Relaxed structures: amorphous SiO2/HfO2 with an oxide layer of 75% Al and 25% Mg

Each slab has the added oxide between SiO2 below and HfO2 above. Learned potentials melted, quenched and relaxed it. DFT then relaxed only its middle, for up to 12 steps.

A slab (Al6Hf24Mg2O107Si24), relaxed in r2SCAN:
163
Lattice="10.5 0 0 0 10.5 0 0 0 28" pbc="T T F"
O 5.556 5.339 5.22
O 2.915 6.08 5.247
O 4.749 7.971 5.341
O 3.831 10.454 5.26
O 6.627 9.704 5.364
O 1.243 9.675 5.495
Si 4.431 6.442 5.726
O 7.293 3.114 5.772
O 9.223 9.119 5.762
Si 5.069 9.499 5.8
O 1.045 4.351 5.881
O 0.517 7.113 5.879
Si 2.395 0.167 6.058
O 1.891 1.73 6.113
Si 1.555 5.878 6.137
O 9.864 2.401 6.184
Si 6.113 4.17 6.219
Si 0.204 8.68 6.271
Si 7.862 9.688 6.44
Si 0.844 2.901 6.617
Si 8.362 2.306 6.75
O 4.822 3.277 6.691
O 8.015 0.734 6.929
O 4.457 6.346 7.34
O 5.171 9.845 7.399
O 2.683 10.059 7.545
O 6.718 4.893 7.558
O 1.917 5.953 7.718
O 7.599 8.615 7.655
O 0.293 8.938 7.878
O 8.348 3.036 8.221
O 0.941 3.118 8.231
Si 4.509 2.993 8.271
Si 3.371 5.82 8.403
Si 4.021 10.445 8.38
O 3.85 1.557 8.47
Si 7.117 3.914 8.801
O 3.652 4.265 8.82
O 5.811 3.013 9.213
Si 7.595 8.912 9.251
Si 0.028 8.765 9.466
O 7.554 0.022 9.579
O 8.992 8.334 9.799
Si 1.075 3.328 9.868
O 3.192 6.448 9.882
O 4.25 9.922 9.869
O 6.309 8.279 10.03
O 0.946 4.944 10.117
O 0.907 7.599 10.084
O 0.381 10.207 10.075
O 7.557 4.567 10.209
O 10.392 2.314 10.408
Si 1.697 6.315 10.629
O 2.418 2.872 10.714
Si 5.287 9.212 10.91
Si 7.529 0.593 11.121
Si 10.482 0.842 11.163
O 7.2 2.162 11.191
Mg 4.311 3.34 11.355
Si 7.417 3.705 11.601
O 9.003 0.421 11.74
O 6.222 10.297 11.722
O 4.366 8.454 11.967
O 1.844 6.412 12.215
O 1.067 0.935 12.318
O 6.004 4.095 12.314
Al 1.939 2.423 12.546
O 0.814 3.771 12.65
O 8.635 3.946 12.588
O 3.665 2.552 12.939
O 4.984 6.331 13.34
Si 10.011 4.237 13.389
Si 4.459 7.821 13.458
Al 5.771 4.918 13.897
O 10.026 5.735 13.937
Hf 1.15 6.894 14.042
O 0.363 8.606 14.123
O 7.365 0.488 14.315
O 3.041 7.824 14.288
O 5.34 8.767 14.421
O 1.876 2.335 14.552
Al 3.683 2.452 14.726
O 9.905 3.374 14.827
Al 5.829 10.364 14.836
O 7.106 5.404 14.949
O 4.777 3.897 14.999
O 10.309 0.815 15.184
O 4.462 0.927 15.159
Si 0.508 2.268 15.38
Al 0.359 9.628 15.481
Hf 8.281 0.607 16.004
Mg 8.594 4.407 16.087
O 1.639 6.476 16.088
Al 6.437 6.557 16.137
O 4.648 6.337 16.232
Hf 3.31 7.835 16.393
O 9.414 9.369 16.464
O 6.338 0.116 16.593
O 6.849 8.104 16.646
O 1.665 9.383 16.634
O 8.111 2.489 16.668
O 3.408 2.652 16.684
O 0.694 2.516 16.943
Hf 4.611 4.392 17.002
Hf 4.566 1.019 17.333
O 9.584 5.698 17.439
O 4.14 9.444 17.437
O 6.62 5.338 17.475
O 5.578 2.882 17.982
O 2.913 4.649 18.08
Hf 1.142 5.993 18.103
O 8.229 0.301 18.334
O 2.677 7.475 18.258
Hf 6.402 9.052 18.34
Hf 1.955 2.801 18.398
Hf 9.55 9.261 18.447
O 2.957 0.949 18.614
Hf 7.397 2.208 18.589
Hf 2.242 9.524 18.631
Hf 8.06 5.829 18.77
O 8.159 7.915 18.911
O 0.467 0.149 18.959
O 5.72 0.549 19.019
O 0.621 4.165 19.043
O 0.338 7.726 18.977
O 8.211 3.894 19.127
O 5.459 7.585 19.101
O 1.632 2.321 20.636
O 6.882 2.322 20.634
O 1.633 5.822 20.638
O 6.883 5.823 20.635
O 1.636 9.316 20.64
O 6.883 9.319 20.636
O 4.355 2.33 20.829
O 9.604 2.321 20.828
O 4.354 5.832 20.831
O 9.606 5.825 20.831
O 4.355 9.327 20.831
O 9.607 9.321 20.831
Hf 0.221 0.572 21.118
Hf 5.47 0.578 21.117
Hf 0.22 4.073 21.118
Hf 5.47 4.08 21.117
Hf 0.224 7.573 21.123
Hf 5.473 7.579 21.12
Hf 2.885 2.328 22.219
Hf 8.133 2.321 22.218
Hf 2.885 5.828 22.223
Hf 8.135 5.822 22.22
Hf 2.888 9.326 22.224
Hf 8.136 9.321 22.22
O 1.589 0.578 22.593
O 4.031 0.579 22.642
O 6.838 0.576 22.592
O 9.28 0.571 22.642
O 1.589 4.078 22.593
O 4.031 4.079 22.643
O 6.839 4.076 22.592
O 9.28 4.07 22.641
O 1.593 7.572 22.599
O 6.843 7.573 22.594
O 9.285 7.573 22.648
O 4.037 7.58 22.65

A slab (Al6Hf24Mg2O107Si24), relaxed in r2SCAN:
163
Lattice="10.5 0 0 0 10.5 0 0 0 28" pbc="T T F"
O 7.792 6.409 5.189
O 9.318 0.576 5.302
O 6.5 4.325 5.342
O 5.131 6.697 5.297
O 0.735 9.336 5.326
O 4.4 3.028 5.379
O 9.634 3.344 5.473
O 7.236 1.981 5.628
O 1.735 3.892 5.564
O 2.828 7.731 5.586
O 10.344 5.91 5.68
Si 6.416 5.857 5.763
Si 5.953 2.95 5.944
O 9.013 8.357 5.942
Si 8.843 1.992 5.963
Si 9.833 9.723 6.039
Si 0.259 4.372 6.083
Si 9.035 6.769 6.144
Si 2.049 9.017 6.184
Si 3.193 3.701 6.292
O 2.794 10.474 6.291
Si 3.943 6.858 6.399
O 3.531 5.275 6.773
O 3.059 2.506 7.414
O 6.294 5.914 7.393
O 9.304 1.963 7.532
O 5.747 2.725 7.533
Si 2.815 0.906 7.644
O 4.352 7.884 7.636
O 9.842 10.011 7.639
O 0.318 4.396 7.711
O 8.743 6.346 7.717
O 1.593 8.544 7.666
O 1.346 0.961 8.335
Si 10.226 0.905 8.366
O 3.918 0.04 8.529
Si 7.461 5.685 8.495
O 7.516 4.09 8.812
O 1.813 6.188 8.875
Si 4.189 8.957 8.888
Si 6.409 2.934 8.978
Si 1.624 7.785 9.102
Si 0.872 4.891 9.168
O 7.073 1.535 9.407
O 6.961 6.671 9.65
O 2.968 8.379 9.797
O 5.525 9.063 9.803
O 9.613 0.826 9.87
O 10.054 5.394 9.996
O 0.268 7.927 9.993
O 5.437 3.483 10.144
O 1.713 3.91 10.175
Si 8.156 1.089 10.519
Si 10.187 6.715 10.947
Si 7.059 6.77 11.227
Si 5.961 9.564 11.28
O 7.451 10.307 11.265
O 8.646 6.972 11.52
O 3.018 2.049 11.551
O 8.386 2.296 11.565
Si 2.477 3.542 11.601
Si 5.402 4.138 11.63
O 6.3 5.492 11.81
O 3.849 4.493 11.871
O 6.488 8.12 11.999
O 2.002 9.98 12.139
O 4.864 10.35 12.106
O 0.663 6.394 12.163
Al 3.275 0.608 12.487
O 6.171 3.14 12.691
O 10.121 8.754 12.749
Si 7.778 2.94 12.904
O 1.656 3.927 12.959
Mg 8.284 8.472 13.163
Si 0.877 9.646 13.193
O 8.632 4.23 13.37
Al 0.243 7.096 13.685
O 0.436 0.366 14.147
O 8.212 1.944 14.139
O 2.995 1.026 14.228
Al 2.486 4.887 14.172
O 9.063 6.865 14.207
O 1.499 8.401 14.219
Al 8.179 5.421 14.616
O 3.572 6.253 14.664
Mg 9.848 2.981 14.833
O 7.964 9.518 14.779
O 3.706 3.841 14.916
O 6.489 5.481 14.897
O 1.046 5.887 14.937
O 5.517 1.301 15.135
Al 3.983 2.123 15.196
Hf 7.282 0.81 15.473
Hf 1.565 0.49 15.842
Hf 2.544 7.575 15.773
O 8.932 4.489 15.999
Hf 4.975 5.359 16.044
O 0.395 2.093 16.213
Al 8.91 9.034 16.205
O 0.098 9.463 16.424
O 3.012 9.422 16.481
O 3.188 1.666 16.731
O 8.72 7.389 16.738
Hf 10.412 5.772 16.917
O 4.309 7.216 16.935
O 7.639 2.129 16.983
O 4.982 3.67 17.09
O 1.241 7.262 17.283
O 7.96 10.161 17.257
O 0.976 4.326 17.454
O 6.633 5.631 17.718
Hf 7.807 4.008 17.882
O 1.192 0.479 18.085
Hf 4.39 8.916 18.078
Hf 0.778 2.485 18.239
O 5.398 0.397 18.251
Hf 4.319 2.277 18.292
Hf 0.808 9.04 18.343
O 9.105 5.47 18.496
Hf 7.809 7.116 18.498
Hf 7.338 0.982 18.661
O 9.35 2.771 18.892
O 6.158 8.297 18.902
O 6.349 2.818 19.016
O 2.61 2.932 19.038
O 9.519 8.436 19.015
O 2.705 8.668 19.028
O 0.829 1.693 20.636
O 4.326 1.694 20.636
O 7.827 1.695 20.638
O 0.829 6.945 20.628
O 4.33 6.946 20.628
O 7.831 6.946 20.63
O 0.829 4.22 20.826
O 4.326 4.22 20.823
O 7.828 4.222 20.826
O 0.829 9.472 20.826
O 4.334 9.473 20.825
O 7.832 9.474 20.822
Hf 2.577 3.103 21.118
Hf 6.077 3.106 21.116
Hf 9.577 3.105 21.117
Hf 2.581 8.357 21.109
Hf 6.082 8.357 21.109
Hf 9.579 8.357 21.112
Hf 0.83 0.44 22.22
Hf 4.332 0.44 22.219
Hf 7.831 0.441 22.22
Hf 0.83 5.693 22.213
Hf 4.328 5.693 22.212
Hf 7.829 5.693 22.213
O 2.577 1.733 22.594
O 6.074 1.738 22.592
O 9.581 1.736 22.592
O 2.579 4.543 22.643
O 6.077 4.548 22.638
O 9.578 4.545 22.641
O 2.578 6.986 22.581
O 6.079 6.989 22.583
O 9.582 6.987 22.585
O 2.582 9.791 22.639
O 6.084 9.794 22.641
O 9.577 9.792 22.644

A slab (Al6Hf24Mg2O107Si24), relaxed in r2SCAN:
163
Lattice="10.5 0 0 0 10.5 0 0 0 28" pbc="T T F"
O 3.676 7.601 5.061
O 3.082 10.198 5.194
O 5.307 5.463 5.276
O 2.122 2.226 5.357
O 2.661 4.949 5.351
O 0.123 4.007 5.552
O 5.762 9.239 5.567
Si 3.829 6.07 5.658
Si 4.127 9.036 5.74
O 0.396 0.261 5.785
O 7.866 4.524 5.809
O 7.292 7.121 5.801
Si 1.979 0.696 5.933
O 8.884 2.026 5.91
Si 1.704 3.715 5.914
O 8.358 9.813 5.864
Si 9.169 3.607 6.234
Si 6.698 5.622 6.157
Si 7.172 8.71 6.233
Si 9.377 0.523 6.363
O 3.804 6.419 7.24
O 4.008 9.13 7.356
O 2.336 0.606 7.528
O 1.901 3.538 7.516
O 6.119 5.39 7.708
O 9.402 3.874 7.82
O 7.287 8.563 7.867
O 9.405 0.626 7.99
O 8.967 6.445 8.103
Si 4.685 5.792 8.432
Si 3.455 10.267 8.352
Si 9.754 5.168 8.725
O 0.86 5.498 8.777
Si 8.414 7.812 8.778
O 4.608 0.813 8.874
Si 2.014 4.267 8.942
O 3.591 4.694 8.969
O 9.487 8.945 9.143
Mg 2.509 7.268 9.316
Si 9.658 0.037 9.443
O 2.783 9.344 9.528
O 4.654 6.943 9.569
O 0.636 0.115 10.083
O 1.436 3.498 10.226
O 7.882 7.321 10.249
O 8.748 1.002 10.303
O 9.543 4.702 10.255
O 1.083 7.895 10.436
Si 4.892 1.161 10.472
O 4.73 2.773 10.555
Si 1.54 9.43 10.703
O 6.413 0.793 10.836
O 2.759 6.183 11.055
Si 0.115 3.844 11.185
Si 4.348 6.558 11.228
Si 7.699 1.657 11.332
O 4.007 0.248 11.436
O 7.173 3.205 11.367
O 5.301 5.254 11.398
Si 5.582 3.65 11.656
Si 8.385 7.513 11.822
O 9.979 2.592 11.857
Al 1.095 6.709 11.872
O 9.901 7.161 12.133
O 4.554 7.898 12.072
O 8.139 9.09 12.158
O 1.717 9.582 12.272
O 0.59 4.9 12.383
Al 4.488 9.59 12.668
O 8.079 1.078 12.842
O 7.454 6.623 12.812
O 5.095 3.206 13.076
Si 7.544 10.06 13.307
Mg 10.043 1.511 13.434
O 1.943 7.152 13.355
O 5.976 9.992 13.447
Al 10.42 4.668 14.085
Hf 1.705 8.997 14.248
O 3.484 9.975 14.152
Si 7.485 6.113 14.361
O 6.666 4.784 14.535
O 0.207 10.427 14.452
O 10.409 3.021 14.602
Al 5.198 3.88 14.684
O 9.094 5.787 14.747
Al 2.608 6.109 14.71
O 8.253 9.857 14.725
O 3.644 4.749 14.963
O 0.973 5.617 15.132
O 7.033 7.303 15.361
O 4.88 2.309 15.535
O 2.942 7.622 15.54
O 0.015 8.314 15.525
Si 9.601 9.769 15.65
Hf 3.874 0.635 15.782
O 2.349 1.919 15.895
Al 10.259 6.615 15.949
Hf 0.341 2.517 16.588
O 9.789 0.593 16.69
O 2.375 9.913 16.77
O 5.273 4.391 16.931
O 5.241 9.711 16.894
Hf 3.572 3.331 16.983
O 8.641 9.058 17.009
O 9.231 3.532 17.097
O 1.701 4.088 17.105
Hf 6.858 8.043 17.171
Hf 3.482 8.235 17.382
O 10.251 6.166 17.618
O 5.093 7.172 17.868
O 4.013 1.507 17.95
O 7.443 6.348 18.033
O 2.212 7.165 18.309
O 7.213 1.213 18.399
O 0.909 1.75 18.391
Hf 8.85 4.854 18.462
Hf 8.759 10.472 18.512
Hf 1.608 5.35 18.649
Hf 5.598 5.312 18.581
Hf 1.762 0.087 18.66
Hf 5.499 0.319 18.662
O 3.579 4.403 18.947
O 7.061 9.248 19.037
O 3.631 9.523 19.116
O 0.106 9.587 19.102
O 7.075 4.084 19.183
O 0.082 4.227 19.278
O 1.852 0.105 20.768
O 5.352 0.108 20.763
O 8.843 0.107 20.765
O 1.854 5.357 20.773
O 5.357 5.36 20.775
O 8.846 5.358 20.776
O 1.857 2.828 20.962
O 5.354 2.831 20.967
O 8.852 2.832 20.965
O 1.855 8.078 20.964
O 5.358 8.078 20.967
O 8.854 8.078 20.964
Hf 0.104 9.193 21.25
Hf 3.607 9.192 21.248
Hf 7.105 9.194 21.248
Hf 0.105 3.945 21.253
Hf 3.605 3.944 21.255
Hf 7.103 3.948 21.258
Hf 1.855 1.355 22.352
Hf 5.353 1.354 22.351
Hf 8.851 1.357 22.351
Hf 1.856 6.608 22.356
Hf 5.357 6.607 22.361
Hf 8.854 6.608 22.36
O 0.097 0.06 22.721
O 3.607 0.058 22.721
O 7.1 0.061 22.722
O 0.106 5.311 22.728
O 3.605 5.31 22.73
O 7.102 5.311 22.738
O 0.105 2.501 22.774
O 3.602 2.5 22.781
O 7.103 2.503 22.781
O 0.105 7.753 22.779
O 3.606 7.752 22.779
O 7.108 7.756 22.783

A slab (Al6Hf24Mg2O107Si24), relaxed in r2SCAN:
163
Lattice="10.5 0 0 0 10.5 0 0 0 29" pbc="T T F"
O 2.317 4.683 5.497
O 4.77 3.497 5.69
O 10.159 4.002 5.659
O 4.715 6.122 5.768
O 7.372 3.883 6.049
Si 3.841 4.795 6.089
O 1.594 2.268 6.271
Si 1.159 3.825 6.285
O 6.919 7.622 6.301
O 6.469 1.469 6.522
O 2.811 0.039 6.643
Si 6.066 3.047 6.573
Si 8.874 3.632 6.611
O 8.157 9.908 6.644
Si 5.41 7.195 6.777
O 4.389 8.449 6.845
O 8.982 2.022 6.904
O 9.612 7.793 7.058
Si 7.846 0.887 7.2
Si 8.081 8.376 7.185
Si 2.26 1.358 7.419
Si 3.17 9.232 7.536
O 3.602 4.779 7.688
O 1.856 8.238 7.703
O 1.033 4.197 7.872
O 8.996 4.578 7.933
O 5.712 3.369 8.145
O 3.384 2.216 8.232
Si 0.318 7.854 8.178
O 5.585 6.609 8.292
O 1.217 0.791 8.522
Si 4.162 3.597 8.631
O 7.567 8.204 8.744
O 7.768 0.681 8.785
Si 10.361 4.846 8.786
O 3.718 9.927 8.913
O 0.245 6.421 8.952
O 10.392 9.069 9.155
Si 6.276 7.596 9.445
Si 0.69 10.34 9.767
O 5.84 9.156 9.981
Si 6.919 10.475 10.014
O 3.728 3.869 10.132
O 0.017 4.316 10.297
O 6.216 1.384 10.452
Si 3.497 9.563 10.521
Mg 1.905 3.489 10.552
O 6.703 6.559 10.552
O 1.895 9.783 10.661
O 10.301 0.65 10.85
O 3.645 7.962 11.008
O 6.862 3.95 11.184
O 7.96 10.014 11.173
O 4.108 0.235 11.469
Si 6.87 2.381 11.565
Si 7.15 5.476 11.637
O 1.381 6.519 11.646
Si 9.054 0.499 11.889
O 8.4 1.987 11.891
Al 0.183 5.233 12.008
O 8.683 5.746 12.124
Si 2.744 7.135 12.164
O 1.355 3.904 12.343
Si 4.448 1.24 12.713
O 5.936 1.958 12.829
O 3.43 2.441 12.904
O 6.207 5.852 12.876
O 3.59 5.758 12.951
O 9.311 0.027 13.406
Al 2.753 3.98 13.36
O 2.744 8.15 13.395
O 10.37 5.397 13.809
O 4.608 0.163 13.931
Si 4.985 5.939 13.909
Al 8.891 6.356 13.916
O 9.431 7.972 13.872
O 8.471 3.526 14.48
Si 9.077 9.359 14.567
O 5.061 7.356 14.734
Hf 3.658 9.166 14.807
O 5.057 4.656 14.872
O 7.438 9.288 14.924
Hf 10.398 3.749 15.032
O 2.148 4.176 14.969
Mg 6.226 0.407 15.144
O 7.555 6.274 15.135
O 2.07 10.118 15.291
O 0.429 1.862 15.448
Hf 6.963 4.07 15.556
Al 6.646 7.804 15.692
O 6.177 2.206 15.87
O 9.839 9.651 15.953
Si 1.619 0.976 16.069
O 2.921 1.897 16.226
O 5.139 9.495 16.174
Al 2.887 3.611 16.47
O 9.816 4.705 16.576
O 7.085 3.98 17.517
O 6.654 7.851 17.471
O 1.284 0.372 17.584
O 1.76 4.44 17.583
O 1.431 7.536 17.661
O 4.149 3.633 17.752
O 9.371 7.453 17.761
Hf 10.495 9.157 17.802
Hf 5.716 2.317 17.901
Hf 0.177 5.851 17.963
O 6.97 0.607 18.116
Hf 5.589 9.588 18.189
O 4.384 0.895 18.452
O 3.815 9.078 18.951
O 9.143 9.713 19.091
Hf 2.567 0.495 19.222
O 3.888 5.995 19.201
Hf 7.821 7.371 19.179
O 9.001 2.25 19.311
Hf 8.034 3.962 19.336
Hf 2.871 4.294 19.275
O 9.26 5.548 19.319
Hf 2.683 7.504 19.295
Al 8.248 0.676 19.445
O 1.973 2.34 19.661
O 1.37 5.777 19.729
O 6.763 5.808 19.741
O 1.343 9.318 19.691
O 6.383 2.636 19.753
O 6.624 9.023 19.785
O 2.592 0.559 21.365
O 7.843 0.552 21.373
O 2.59 4.06 21.369
O 7.841 4.058 21.372
O 2.586 7.568 21.367
O 7.838 7.557 21.371
O 0.066 0.56 21.56
O 5.318 0.558 21.565
O 0.065 4.061 21.561
O 5.317 4.059 21.566
O 0.061 7.561 21.56
O 5.313 7.559 21.563
Hf 1.183 2.31 21.85
Hf 1.182 9.31 21.849
Hf 6.433 2.308 21.858
Hf 1.179 5.812 21.851
Hf 6.429 5.811 21.857
Hf 6.431 9.309 21.856
Hf 3.845 0.557 22.95
Hf 9.1 0.556 22.952
Hf 3.845 4.058 22.953
Hf 9.097 4.058 22.953
Hf 3.842 7.56 22.951
Hf 9.095 7.559 22.953
O 2.554 2.311 23.322
O 7.806 2.31 23.328
O 2.55 5.814 23.322
O 7.804 5.811 23.327
O 2.553 9.315 23.323
O 7.804 9.308 23.329
O 4.994 2.308 23.379
O 10.246 2.307 23.373
O 4.991 5.809 23.379
O 10.244 5.809 23.376
O 4.993 9.307 23.378
O 10.246 9.309 23.376

A slab (Al6Hf24Mg2O107Si24), relaxed in r2SCAN:
163
Lattice="10.5 0 0 0 10.5 0 0 0 29" pbc="T T F"
O 1.498 8.148 5.465
O 4.139 8.991 5.595
O 9.318 9.075 5.567
O 6.758 9.815 5.834
O 3.448 6.298 5.885
Si 2.994 7.885 6.068
Si 0.307 8.926 6.256
O 0.81 10.486 6.359
Si 5.265 9.789 6.521
Si 8.231 9.89 6.493
O 5.073 0.924 6.695
O 8.931 0.849 6.885
O 4.364 3.748 6.926
O 0.397 2.699 7.137
Si 3.603 5.219 7.146
Si 0.012 1.104 7.248
Si 4.455 2.186 7.532
O 2.082 4.79 7.576
O 2.952 1.601 7.731
O 2.825 8.132 7.676
O 10.45 8.149 7.674
O 5.263 8.869 7.898
O 8.076 9.159 7.926
Si 1.056 3.74 8.246
O 4.382 6.175 8.253
O 8.307 6.559 8.345
Si 4.171 7.804 8.534
Si 9.045 8.014 8.504
O 0.596 0.721 8.746
O 5.297 2.321 8.931
O 6.665 4.502 9.046
Si 2.056 1.378 9.064
O 10.365 4.466 9.052
O 1.815 2.931 9.473
Si 7.552 5.77 9.604
O 2.854 0.416 10.042
Si 6.136 3.231 9.969
O 9.189 8.501 10.016
O 3.899 8.122 10.079
O 6.663 6.795 10.513
Si 10.203 4.981 10.575
O 8.61 5.185 10.701
O 0.456 6.405 10.736
O 7.084 2.252 10.908
O 5.108 3.952 11.006
Si 9.073 9.249 11.434
O 8.832 0.359 11.548
Si 2.941 0.656 11.634
O 0.244 3.892 11.645
Si 3.688 8.247 11.677
O 4.233 1.595 11.898
O 1.583 1.498 11.981
Si 0.766 7.334 12.039
Si 6.656 7.407 12.039
O 0.045 8.824 12.04
O 2.393 7.388 12.135
O 7.747 8.62 12.136
Si 7.839 1.51 12.199
Si 4.303 3.208 12.169
O 2.817 3.829 12.235
O 3.293 9.726 12.239
O 5.122 7.895 12.326
Si 1.389 3.072 12.394
O 8.597 2.637 13.07
O 7.04 6.433 13.235
O 0.108 6.6 13.289
O 6.935 0.755 13.402
O 5.091 3.156 13.553
O 1.101 2.986 14.004
Mg 4.948 1.155 14.275
O 3.053 1.111 14.447
Al 8.231 3.058 14.705
O 0.442 0.634 14.933
Si 1.666 1.661 14.912
O 7.034 4.411 14.935
Al 7.466 6.13 14.853
Al 0.237 6.89 14.958
Al 7.46 0.189 15.099
Al 5.347 3.917 15.071
O 1.616 5.788 15.311
O 3.829 7.623 15.32
O 5.78 10.089 15.393
O 4.167 5.056 15.467
O 9.056 6.621 15.552
Mg 0.701 4.104 15.66
O 0.883 8.311 15.716
O 8.701 9.501 15.724
O 7.902 1.721 15.833
O 9.36 3.72 15.839
Si 3.149 6.22 15.768
Al 10.463 9.802 15.844
O 5.21 2.518 16.105
O 6.669 7.162 16.13
O 1.676 2.485 16.343
Hf 5.144 8.59 16.458
Hf 8.355 7.842 17.166
O 2.896 6.444 17.385
O 0.317 9.822 17.587
Hf 8.679 3.109 17.679
O 6.897 4.249 17.733
O 3.48 9.159 17.67
O 0.156 4.393 17.787
O 6.815 9.142 17.764
O 10.292 7.205 17.881
Hf 1.605 8.057 17.923
Hf 5.366 2.837 18.019
O 3.447 3.76 18.089
Hf 1.578 2.906 18.309
O 7.277 1.788 18.533
O 10.116 1.922 18.5
O 4.894 1.05 18.727
O 8.191 6.745 18.886
O 5.11 6.497 19.026
Hf 0.053 0.186 19.339
O 1.978 1.229 19.278
Hf 3.421 5.464 19.255
Hf 10.338 5.668 19.287
Hf 3.493 10.311 19.339
Hf 6.822 10.472 19.27
Hf 6.763 5.454 19.362
O 1.694 6.669 19.481
O 8.728 4.236 19.687
O 1.635 9.26 19.738
O 8.725 9.778 19.712
O 5.223 4.027 19.849
O 1.597 4.184 19.881
O 5.197 9.364 19.923
O 3.417 0.073 21.457
O 6.936 0.075 21.462
O 10.432 0.081 21.462
O 3.433 5.326 21.46
O 6.915 5.329 21.462
O 10.433 5.33 21.457
O 3.426 2.797 21.643
O 6.921 2.803 21.65
O 10.432 8.053 21.649
O 10.427 2.807 21.66
O 3.43 8.049 21.651
O 6.933 8.053 21.659
Hf 1.68 3.92 21.941
Hf 5.172 3.922 21.945
Hf 8.674 3.918 21.942
Hf 1.68 9.17 21.943
Hf 5.179 9.164 21.941
Hf 8.683 9.171 21.948
Hf 3.424 1.333 23.038
Hf 6.924 1.336 23.04
Hf 10.428 1.334 23.046
Hf 3.429 6.582 23.044
Hf 6.928 6.582 23.046
Hf 10.432 6.586 23.04
O 1.676 0.042 23.418
O 5.174 0.042 23.404
O 8.682 0.044 23.42
O 1.681 5.293 23.412
O 5.174 5.29 23.423
O 8.677 5.293 23.409
O 1.681 2.484 23.469
O 5.171 2.482 23.469
O 8.67 2.483 23.468
O 1.679 7.734 23.47
O 5.178 7.732 23.471
O 8.684 7.732 23.472

A slab (Al6Hf24Mg2O107Si24), relaxed in r2SCAN:
163
Lattice="10.5 0 0 0 10.5 0 0 0 29" pbc="T T F"
O 9.98 6.447 5.488
O 8.835 9.25 5.509
O 1.002 4.284 5.834
O 8.344 1.584 5.916
Si 9.176 7.733 6.127
O 8.813 4.104 6.23
O 4.013 0.08 6.29
O 3.7 4.014 6.252
Si 10.143 5.045 6.329
O 7.734 7.048 6.319
O 5.351 8.254 6.283
Si 8.335 0.041 6.438
O 2.123 1.965 6.355
O 6.27 3.27 6.5
Si 2.203 3.553 6.66
O 1.362 9.98 6.714
Si 7.845 2.907 6.751
O 6.756 10.362 6.777
Si 2.582 0.539 6.942
O 5.545 5.747 6.87
Si 5.262 9.753 6.906
Si 6.294 7.138 7
Si 5.084 4.227 7.068
O 10.095 8.07 7.423
O 9.394 0.018 7.693
Si 0.196 9.522 7.779
O 10.331 5.324 7.931
O 1.98 3.914 8.248
O 7.871 2.614 8.366
O 2.798 0.661 8.542
O 6.611 7.559 8.547
O 4.989 9.603 8.493
O 4.756 4.007 8.638
Si 0.583 4.335 8.978
O 10.26 2.956 9.15
O 0.914 9.46 9.228
Si 5.848 8.64 9.506
Si 8.751 2.536 9.724
Si 2.122 10.384 9.812
Si 4.155 3.386 9.955
O 1.022 5.195 10.262
O 4.51 1.967 10.382
O 8.583 1.104 10.492
O 5.063 7.626 10.452
O 6.674 9.727 10.45
O 3.261 9.642 10.591
O 8.187 3.681 10.738
O 1.396 0.912 10.897
O 3.44 4.444 10.874
Si 2.244 5.486 11.299
O 2.707 7.025 11.324
Si 7.974 10.306 11.323
Mg 4.563 0.313 11.451
O 9.033 9.118 11.518
Si 4.146 7.709 11.787
Si 8.178 4.323 12.236
Si 1.536 0.414 12.437
O 9.582 5.098 12.41
O 6.997 5.412 12.424
O 4.547 9.055 12.587
O 1.139 9.386 12.682
O 7.4 0.257 12.807
O 1.699 5.062 12.753
O 4.657 6.504 12.805
Al 10.084 8.64 12.804
O 3.042 0.842 12.907
O 5.366 1.688 12.969
O 8.038 3.168 13.362
Si 0.284 5.446 13.425
O 0.573 1.254 13.45
Si 6.022 6.095 13.554
O 0.182 7.08 13.644
Al 7.009 1.796 13.682
Si 4.112 1.476 13.959
Mg 5.717 9.367 13.994
O 6.681 7.544 14.072
O 9.294 9.046 14.347
O 3.596 2.783 14.706
O 0.145 4.582 14.768
O 5.769 5.08 14.763
O 4.525 0.273 15.012
Si 0.259 0.962 15.002
Al 7.883 8.279 15.119
O 9.256 1.5 15.23
O 6.429 2.181 15.374
Hf 0.271 8.025 15.628
O 6.843 9.623 15.738
O 0.854 10.079 15.677
Hf 9.52 3.414 15.889
Al 6.284 3.92 15.932
O 8.937 7.103 15.877
O 1.134 2.054 15.954
O 1.747 6.817 16.015
Al 2.709 2.867 16.141
O 7.943 4.496 16.34
Hf 5.716 0.436 16.681
O 2.746 4.239 17.23
O 3.307 1.732 17.428
O 2.898 9.396 17.351
O 10.295 4.879 17.468
O 5.671 3.859 17.596
O 6.909 7.249 17.556
Hf 1.673 0.361 17.702
O 9.673 2.419 17.658
Hf 1.557 5.852 17.722
Hf 8.535 6.176 17.716
O 7.085 1.447 17.804
O 10.41 7.561 17.755
O 10.174 10.461 17.913
Al 8.725 0.921 18.304
O 5.33 9.746 18.334
Hf 6.721 3.06 19.042
Hf 3.08 3.114 19.055
O 8.274 4.556 19.101
Hf 6.669 8.432 19.099
Hf 3.342 8.616 19.122
O 8.224 9.829 19.122
Hf 10.101 3.587 19.202
O 2.133 7.056 19.229
Hf 10.07 8.889 19.222
O 1.554 1.877 19.425
O 1.476 4.452 19.407
O 1.534 9.672 19.441
O 8.585 7.293 19.596
O 8.584 2.018 19.731
O 4.929 2.299 19.672
O 4.972 7.433 19.676
O 3.256 3.197 21.267
O 6.76 3.202 21.269
O 10.257 3.199 21.264
O 10.262 8.448 21.276
O 3.271 8.451 21.274
O 6.766 8.453 21.279
O 3.262 0.675 21.464
O 6.762 0.678 21.471
O 10.262 0.674 21.458
O 3.262 5.928 21.462
O 6.762 5.928 21.469
O 10.262 5.927 21.462
Hf 1.511 1.792 21.748
Hf 5.011 1.793 21.755
Hf 8.513 1.793 21.752
Hf 1.513 7.043 21.757
Hf 5.014 7.045 21.761
Hf 8.514 7.047 21.762
Hf 3.258 4.457 22.848
Hf 10.26 4.457 22.846
Hf 6.761 4.458 22.853
Hf 3.263 9.709 22.856
Hf 6.764 9.711 22.86
Hf 10.264 9.711 22.854
O 1.509 3.168 23.217
O 5.009 3.168 23.222
O 8.511 3.169 23.221
O 1.516 8.419 23.226
O 5.014 8.421 23.23
O 8.514 8.42 23.234
O 1.51 0.361 23.279
O 5.01 0.36 23.284
O 8.517 0.362 23.281
O 1.511 5.607 23.277
O 5.008 5.607 23.284
O 8.513 5.608 23.282
